Crystal record: CaYAgSe3 (Cmcm)

CaYAgSe3 was built from SrYAgSe3 (Cmcm; itself a constructed crystal) by replacing Sr by Ca.

How was it computed?
Structure relaxed by HSE06 in our DFT code. Also run on that structure: the hybrid HISS+SOC (our DFT code). Relaxed separately: r2SCAN (our DFT code).

Computing times, on virtual CPUs of a shared AMD EPYC server
Method | k-points | One run
HSE06 (our DFT code) | 7×7×3 | 75 s on 8 CPUs
HSE06 (VASP) | 4×4×2 | not given
r2SCAN (our DFT code) | 7×7×3 | 1.7 min on 1 CPU
mBJ (VASP) | 7×7×3 | not given
TASK (GPAW) | 7×7×3 | not given
HISS+SOC (our DFT code) | 4×4×2 | 11 min on 8 CPUs
One run is the wall time to compute the 12-atom cell from scratch, at fixed geometry with those k-points, plus any analysis of its bands, orbitals and charges, which differs between methods. Semilocal runs correct the energies, forces and stresses of HSE06 (VASP) for a coarse k-mesh, and a single run's time leaves them out.

HISS is a doubly range-separated hybrid on PBE, with exact exchange only at middle range.

Where are the atoms?
The crystal is orthorhombic (Cmcm). Its primitive cell in extended XYZ format, in Å:
12
Lattice="2.0395 -6.7444 0 2.0395 6.7444 0 0 0 10.7346" pbc="T T T"
Se 2.039 -5.39 2.684
Se 2.039 5.39 8.051
Se 2.039 -1.928 0.662
Se 2.039 1.928 10.072
Se 2.039 1.928 6.03
Se 2.039 -1.928 4.705
Ca 2.039 3.516 2.684
Ca 2.039 -3.516 8.051
Y 0 0 0
Y 0 0 5.367
Ag 2.039 -0.301 2.684
Ag 2.039 0.301 8.051

Ca has 6 Se at 2.97 to 3.15 Å.

What does the calculation predict?
Property | Method and value
Band gap (eV) | HSE06 gives 2.12, r2SCAN gives 1.67, HISS+SOC gives 2.39
Formation energy (eV/atom) | HSE06 gives −1.638, r2SCAN gives −1.676
Volume per atom (Å³) | HSE06 gives 24.61, r2SCAN gives 24.59
Harmonic-mean electron mass (m_e) | r2SCAN gives 0.819
Harmonic-mean hole mass (m_e) | r2SCAN gives 0.55
Highest TO phonon at Γ (cm⁻¹) | r2SCAN gives 207

In HSE06 the gap is indirect; the valence edge is mainly Se p; the conduction edge is mainly Y d.

What is known of its stability?
At 0 K, PBEsol in our DFT code finds almost no stiffness against one strain.